Relaxed structures: P4/mmm Sr2Nb5O9(001) on Pmmn Cu3Al(021)

5 cells of Sr2Nb5O9(001) on 2 of Cu3Al(021), with [100] along [100]; the film is strained by +0.9% and −0.1% in the plane and −0.1% along its normal. The learned potential PET-MAD placed the film on the substrate, for up to three pairs of terminations. DFT then relaxed up to 6 Å on each side of the interface, with the rest of the substrate held and the rest of the film rigid, and the same atoms of each slab alone.

The interface (24 Al, 72 Cu, 25 Nb, 45 O and 10 Sr atoms), relaxed in r2SCAN+rVV10:
176
Lattice="4.1751 0 0 0 20.679 0 0 0 38.4" pbc="T T F"
Cu 4.172 0.77 7.339
Cu 4.171 3.38 7.304
Cu 4.174 5.961 7.315
Al 4.172 8.54 7.26
Cu 4.172 11.11 7.339
Cu 4.171 13.719 7.304
Cu 4.174 16.3 7.315
Al 4.172 18.88 7.26
Al 2.085 2.066 7.794
Al 2.085 12.405 7.794
Cu 2.086 4.665 7.898
Cu 2.086 7.238 7.882
Cu 2.086 9.826 7.885
Cu 2.086 15.005 7.898
Cu 2.086 17.578 7.882
Cu 2.086 20.165 7.885
Al 4.175 4.668 9.424
Al 4.175 15.007 9.424
Cu 4.175 2.072 9.458
Cu 4.175 7.252 9.464
Cu 0 9.828 9.455
Cu 4.175 12.411 9.458
Cu 4.175 17.592 9.464
Cu 0 20.168 9.455
Cu 2.087 0.798 10.115
Cu 2.087 3.353 10.109
Cu 2.088 5.961 10.129
Al 2.088 8.536 10.118
Cu 2.087 11.137 10.115
Cu 2.087 13.693 10.109
Cu 2.088 16.301 10.129
Al 2.088 18.876 10.118
Al 0 0.792 11.627
Cu 4.174 3.371 11.617
Cu 0 5.952 11.618
Cu 0.001 8.538 11.634
Al 0 11.132 11.627
Cu 4.174 13.711 11.617
Cu 0 16.292 11.618
Cu 0.001 18.877 11.634
Cu 2.088 2.098 12.315
Al 2.088 4.684 12.32
Cu 2.088 7.272 12.323
Cu 2.088 9.842 12.326
Cu 2.088 12.438 12.315
Al 2.088 15.023 12.32
Cu 2.088 17.612 12.323
Cu 2.088 20.182 12.326
Cu 0 2.045 13.815
Cu 0 4.616 13.818
Al 0 7.204 13.821
Cu 0 9.79 13.825
Cu 0 12.385 13.815
Cu 0 14.955 13.818
Al 0 17.544 13.821
Cu 0 20.129 13.825
Al 2.088 0.786 14.52
Cu 2.088 8.513 14.549
Al 2.088 11.124 14.548
Cu 2.088 16.255 14.544
Cu 2.088 18.855 14.476
Cu 2.088 3.38 14.561
Cu 2.088 5.912 14.576
Cu 2.088 13.683 14.554
Cu 0.001 0.768 16.034
Al 0.001 3.355 16.048
Cu 0.001 11.124 16.038
Al 0.001 13.668 16.048
Cu 0.001 16.247 16.032
Cu 0.001 18.868 15.96
Cu 0.001 5.888 16.054
Cu 0.001 8.529 16.064
Cu 2.089 20.128 16.639
Cu 2.089 9.865 16.726
Cu 2.089 14.944 16.726
Al 2.089 17.624 16.703
Cu 2.089 2.087 16.753
Al 2.089 7.152 16.781
Cu 2.089 4.617 16.898
Cu 2.089 12.396 16.915
Al 0.002 9.906 18.249
Cu 0.002 17.563 18.178
Al 0.002 20.079 18.171
Cu 0.002 2.009 18.296
Cu 0.002 4.562 18.339
Cu 0.002 7.19 18.269
Cu 0.002 12.485 18.347
Cu 0.002 15.008 18.287
Cu 2.089 0.668 18.711
Cu 2.089 16.335 18.725
Cu 2.09 8.531 18.771
Cu 2.089 18.835 19.048
Cu 2.089 5.949 19.1
Cu 2.089 11.107 19.108
Al 2.09 3.137 19.23
Al 2.09 13.895 19.228
O 2.091 2.846 21.097
O 2.091 14.2 21.093
O 2.092 18.858 21.11
O 2.09 6.166 21.216
O 2.09 10.905 21.222
Sr 0.004 16.897 21.202
Sr 0.004 0.247 21.275
Sr 0.006 8.481 21.274
Sr 0.004 4.523 21.385
Sr 0.004 12.539 21.394
O 2.091 0.322 22.899
O 2.092 8.528 22.886
O 2.091 16.745 22.898
O 0.004 2.364 23.021
O 0.004 14.709 23.014
Nb 2.092 14.69 23.042
O 0.004 18.878 23.04
Nb 2.091 18.873 22.999
Nb 2.092 2.386 23.055
O 0.004 6.507 23.117
Nb 2.093 6.485 23.093
O 0.004 10.544 23.118
Nb 2.093 10.571 23.087
O 2.092 4.418 23.367
O 2.092 12.645 23.368
O 2.092 2.217 24.98
O 2.091 6.608 25.031
O 2.091 10.451 25.03
O 2.091 14.849 24.973
O 2.092 18.873 24.971
Sr 0.006 0.261 25.183
Sr 0.005 4.414 25.173
Sr 0.006 8.538 25.217
Sr 0.007 12.653 25.163
Sr 0.006 16.792 25.164
O 2.091 0.259 26.922
O 0.003 2.326 26.922
O 2.091 4.395 26.922
O 0.003 6.462 26.922
O 2.091 8.53 26.922
O 0.003 10.598 26.922
O 2.091 12.666 26.922
O 0.003 14.734 26.922
O 2.091 16.802 26.922
O 0.003 18.87 26.922
Nb 2.093 2.327 27.073
Nb 2.093 6.463 27.073
Nb 2.093 10.599 27.073
Nb 2.093 14.735 27.073
Nb 2.093 18.87 27.073
O 0.005 0.258 28.99
O 0.005 4.394 28.99
O 0.005 8.529 28.99
O 0.005 12.665 28.99
O 0.005 16.801 28.99
Nb 2.093 0.253 29.107
Nb 0.003 2.326 29.112
Nb 2.093 4.389 29.107
Nb 0.003 6.462 29.112
Nb 2.093 8.524 29.107
Nb 0.003 10.598 29.112
Nb 2.093 12.66 29.107
Nb 0.003 14.733 29.112
Nb 2.093 16.796 29.107
Nb 0.003 18.869 29.112
Nb 2.097 2.334 31.045
Nb 2.097 6.469 31.045
Nb 2.097 10.605 31.045
Nb 2.097 14.741 31.045
Nb 2.097 18.877 31.045
O 2.085 0.262 31.169
O 0.004 2.33 31.161
O 2.085 4.397 31.169
O 0.004 6.465 31.161
O 2.085 8.533 31.169
O 0.004 10.601 31.161
O 2.085 12.669 31.169
O 0.004 14.737 31.161
O 2.085 16.805 31.169
O 0.004 18.873 31.161

The strained slab of P4/mmm Sr2Nb5O9(001) alone (25 Nb, 45 O and 10 Sr atoms), relaxed in r2SCAN+rVV10:
80
Lattice="4.1751 0 0 0 20.679 0 0 0 24" pbc="T T F"
O 1.976 2.343 6.974
O 1.975 6.476 6.973
O 1.975 10.614 6.973
O 1.975 14.75 6.974
O 1.975 18.886 6.973
Sr 0.203 0.27 7.312
Sr 0.202 4.406 7.312
Sr 0.203 8.541 7.312
Sr 0.202 12.677 7.312
Sr 0.202 16.813 7.312
O 2.21 0.273 8.892
O 0.05 2.339 8.915
Nb 2.196 2.339 8.905
O 2.21 4.408 8.892
O 0.049 6.474 8.916
Nb 2.195 6.475 8.905
O 2.21 8.544 8.891
O 0.05 10.61 8.916
Nb 2.196 10.61 8.904
O 2.21 12.68 8.891
O 0.049 14.747 8.915
Nb 2.196 14.746 8.905
O 2.21 16.816 8.892
O 0.049 18.882 8.916
Nb 2.196 18.882 8.905
O 2.091 10.613 10.85
O 2.091 2.341 10.851
O 2.091 6.478 10.85
O 2.09 14.748 10.85
O 2.091 18.884 10.85
Sr 0.026 0.272 11.117
Sr 0.027 4.408 11.117
Sr 0.027 8.543 11.117
Sr 0.027 12.679 11.117
Sr 0.027 16.815 11.117
O 2.095 0.273 12.789
O 0.008 2.34 12.789
O 2.095 4.408 12.789
O 0.008 6.476 12.789
O 2.095 8.544 12.789
O 0.008 10.612 12.789
O 2.095 12.68 12.789
O 0.008 14.748 12.789
O 2.095 16.816 12.789
O 0.008 18.883 12.789
Nb 2.097 2.341 12.94
Nb 2.097 6.477 12.94
Nb 2.097 10.612 12.94
Nb 2.097 14.748 12.94
Nb 2.097 18.884 12.94
O 0.009 0.272 14.857
O 0.009 4.407 14.857
O 0.009 8.543 14.857
O 0.009 12.679 14.857
O 0.009 16.815 14.857
Nb 2.098 0.267 14.975
Nb 0.008 2.34 14.979
Nb 2.098 4.402 14.975
Nb 0.008 6.475 14.979
Nb 2.098 8.538 14.975
Nb 0.008 10.611 14.979
Nb 2.098 12.674 14.975
Nb 0.008 14.747 14.979
Nb 2.098 16.81 14.975
Nb 0.008 18.883 14.979
Nb 2.101 2.347 16.912
Nb 2.101 6.483 16.912
Nb 2.101 10.619 16.912
Nb 2.101 14.755 16.912
Nb 2.101 18.89 16.912
O 2.089 0.275 17.036
O 0.008 2.343 17.028
O 2.089 4.411 17.036
O 0.008 6.479 17.028
O 2.089 8.547 17.036
O 0.008 10.615 17.028
O 2.089 12.683 17.036
O 0.008 14.751 17.028
O 2.089 16.819 17.036
O 0.008 18.886 17.028

The interface (24 Al, 72 Cu, 25 Nb, 45 O and 10 Sr atoms), relaxed in r2SCAN+rVV10:
176
Lattice="4.1751 0 0 0 20.679 0 0 0 38.4" pbc="T T F"
Cu 4.171 3.38 7.34
Al 4.172 8.54 7.296
Cu 4.171 13.719 7.34
Al 4.172 18.88 7.296
Cu 4.172 0.77 7.374
Cu 4.174 5.961 7.351
Cu 4.172 11.11 7.374
Cu 4.174 16.3 7.351
Al 2.085 2.066 7.829
Al 2.085 12.405 7.829
Cu 2.086 4.665 7.934
Cu 2.086 7.238 7.918
Cu 2.086 9.826 7.92
Cu 2.086 15.005 7.934
Cu 2.086 17.578 7.918
Cu 2.086 20.165 7.92
Cu 4.175 2.072 9.493
Al 4.175 4.668 9.459
Cu 4.175 7.252 9.5
Cu 0 9.828 9.49
Cu 4.175 12.411 9.493
Al 4.175 15.007 9.459
Cu 4.175 17.592 9.5
Cu 0 20.168 9.49
Cu 2.087 3.353 10.145
Cu 2.087 13.693 10.145
Cu 2.087 0.798 10.15
Cu 2.088 5.961 10.164
Al 2.088 8.536 10.154
Cu 2.087 11.137 10.15
Cu 2.088 16.301 10.164
Al 2.088 18.876 10.154
Al 0 0.792 11.663
Cu 4.174 3.371 11.653
Cu 0 5.952 11.654
Cu 0.001 8.538 11.669
Al 0 11.132 11.663
Cu 4.174 13.711 11.653
Cu 0 16.292 11.654
Cu 0.001 18.877 11.669
Cu 2.088 2.098 12.351
Al 2.088 4.684 12.356
Cu 2.088 7.272 12.358
Cu 2.088 9.842 12.362
Cu 2.088 12.438 12.351
Al 2.088 15.023 12.356
Cu 2.088 17.612 12.358
Cu 2.088 20.182 12.362
Cu 0 2.045 13.85
Cu 0 12.385 13.85
Cu 0 4.616 13.853
Al 0 7.204 13.856
Cu 0 9.79 13.861
Cu 0 14.955 13.853
Al 0 17.544 13.856
Cu 0 20.129 13.861
Cu 2.087 18.856 14.536
Al 2.087 0.771 14.561
Cu 2.087 3.377 14.582
Cu 2.087 5.909 14.592
Cu 2.087 8.517 14.566
Al 2.087 11.12 14.572
Cu 2.087 13.684 14.592
Cu 2.087 16.265 14.587
Cu 4.175 18.874 16.026
Cu 4.175 0.76 16.081
Al 4.175 3.351 16.077
Cu 4.175 5.891 16.062
Cu 4.175 8.512 16.078
Cu 4.175 11.108 16.061
Al 4.175 13.669 16.086
Cu 4.175 16.26 16.099
Cu 2.087 2.078 16.749
Cu 2.087 9.831 16.742
Cu 2.087 20.134 16.718
Al 2.087 7.193 16.77
Cu 2.087 14.958 16.759
Al 2.087 17.597 16.768
Cu 2.087 4.622 16.863
Cu 2.087 12.392 16.893
Al 4.174 9.84 18.247
Cu 4.174 2.067 18.296
Cu 4.174 7.137 18.276
Cu 4.174 14.959 18.311
Cu 4.174 17.595 18.295
Al 4.174 20.131 18.291
Cu 4.174 4.616 18.404
Cu 4.174 12.4 18.412
Cu 2.086 0.734 18.77
Cu 2.087 8.485 18.845
Cu 2.087 16.318 18.816
Cu 2.086 5.937 18.992
Cu 2.086 11.064 19
Cu 2.086 18.864 18.983
Al 2.086 3.252 19.11
Al 2.086 13.781 19.116
Nb 4.173 2.303 21.042
O 2.086 2.514 21
Nb 4.173 6.463 21.024
O 2.086 14.516 21.013
Nb 4.173 18.822 21.043
O 4.174 0.233 21.112
O 4.173 4.4 21.146
O 2.085 6.416 21.104
O 4.173 8.52 21.129
O 2.086 10.619 21.137
Nb 4.173 10.586 21.078
Nb 4.173 14.709 21.067
O 4.174 16.761 21.12
O 2.086 18.834 21.107
O 4.174 12.637 21.163
Nb 4.173 0.247 23.138
Nb 2.086 2.319 23.123
Nb 2.086 14.704 23.141
O 2.086 0.249 23.17
O 2.086 4.381 23.213
Nb 4.173 4.389 23.162
Nb 2.087 6.442 23.166
O 2.086 8.511 23.209
Nb 4.173 8.503 23.166
Nb 2.085 10.58 23.184
O 2.086 12.643 23.237
Nb 4.173 12.632 23.183
O 2.086 16.773 23.18
Nb 4.173 16.779 23.157
Nb 2.086 18.851 23.159
Nb 4.172 2.308 25.134
Nb 4.172 14.716 25.145
Nb 4.172 18.852 25.14
Nb 4.172 6.443 25.154
Nb 4.172 10.572 25.16
O 4.174 0.245 25.31
O 2.085 2.309 25.28
O 4.174 4.372 25.329
O 2.085 6.442 25.328
O 4.174 8.508 25.332
O 2.085 10.575 25.34
O 4.174 12.648 25.343
O 2.085 14.716 25.294
O 4.173 16.781 25.32
O 2.085 18.855 25.317
Sr 2.093 0.244 27.018
Sr 2.093 4.38 27.018
Sr 2.093 8.516 27.018
Sr 2.093 12.652 27.018
Sr 2.093 16.787 27.018
O 4.165 2.302 27.25
O 4.165 6.438 27.25
O 4.165 10.574 27.25
O 4.165 14.71 27.25
O 4.165 18.846 27.25
O 0.006 0.237 29.203
Nb 0.002 2.307 29.202
O 2.084 2.309 29.203
O 0.006 4.372 29.203
Nb 0.002 6.443 29.202
O 2.084 6.445 29.203
O 0.006 8.508 29.203
Nb 0.002 10.579 29.202
O 2.084 10.58 29.203
O 0.006 12.644 29.203
Nb 0.002 14.714 29.202
O 2.084 14.716 29.203
O 0.006 16.78 29.203
Nb 0.002 18.85 29.202
O 2.084 18.852 29.203
Sr 2.107 0.244 30.798
Sr 2.107 4.38 30.798
Sr 2.107 8.515 30.798
Sr 2.107 12.651 30.798
Sr 2.107 16.787 30.798
O 4.146 2.293 31.146
O 4.146 6.429 31.146
O 4.146 10.565 31.146
O 4.146 14.701 31.146
O 4.146 18.837 31.146

The strained slab of P4/mmm Sr2Nb5O9(001) alone (25 Nb, 45 O and 10 Sr atoms), relaxed in r2SCAN+rVV10:
80
Lattice="4.1751 0 0 0 20.679 0 0 0 24" pbc="T T F"
O 4.173 0.245 6.988
O 2.085 2.313 6.993
O 4.173 4.381 6.988
O 2.085 6.449 6.992
O 4.173 8.517 6.988
O 2.085 10.584 6.993
O 4.173 12.652 6.988
O 2.085 14.72 6.993
O 4.173 16.788 6.988
O 2.085 18.856 6.992
Nb 4.172 2.313 7.083
Nb 4.172 6.449 7.083
Nb 4.172 10.585 7.083
Nb 4.172 14.72 7.083
Nb 4.172 18.856 7.083
Nb 4.172 0.242 9.039
Nb 2.085 2.313 9.035
Nb 4.172 4.38 9.039
Nb 2.086 6.449 9.035
Nb 4.172 8.514 9.039
Nb 2.086 10.584 9.035
Nb 4.172 12.651 9.039
Nb 2.086 14.72 9.035
Nb 4.172 16.787 9.039
Nb 2.086 18.856 9.035
O 2.085 0.245 9.13
O 2.085 4.381 9.13
O 2.085 8.517 9.13
O 2.085 12.652 9.13
O 2.085 16.788 9.13
Nb 4.171 2.313 11.056
Nb 4.171 6.448 11.056
Nb 4.171 10.584 11.056
Nb 4.171 14.72 11.056
Nb 4.171 18.856 11.055
O 4.172 0.245 11.208
O 2.083 2.313 11.209
O 4.172 4.38 11.208
O 2.083 6.449 11.209
O 4.172 8.516 11.208
O 2.083 10.584 11.209
O 4.172 12.652 11.208
O 2.083 14.72 11.209
O 4.172 16.788 11.208
O 2.083 18.856 11.209
Sr 2.092 0.249 12.909
Sr 2.092 4.385 12.909
Sr 2.092 8.521 12.909
Sr 2.092 12.657 12.909
Sr 2.092 16.793 12.909
O 4.164 2.308 13.14
O 4.164 6.443 13.14
O 4.164 10.579 13.14
O 4.164 14.715 13.14
O 4.164 18.851 13.14
O 0.005 0.242 15.094
Nb 0 2.312 15.093
O 2.083 2.314 15.094
O 0.005 4.378 15.094
Nb 0 6.448 15.093
O 2.083 6.45 15.094
O 0.005 8.513 15.094
Nb 0 10.584 15.093
O 2.083 10.586 15.094
O 0.005 12.649 15.094
Nb 0 14.72 15.093
O 2.083 14.721 15.094
O 0.005 16.785 15.094
Nb 0 18.855 15.093
O 2.083 18.857 15.094
Sr 2.106 0.249 16.689
Sr 2.106 4.385 16.689
Sr 2.106 8.521 16.689
Sr 2.106 12.656 16.689
Sr 2.106 16.792 16.689
O 4.144 2.299 17.037
O 4.144 6.434 17.037
O 4.144 10.57 17.037
O 4.144 14.706 17.037
O 4.144 18.842 17.037
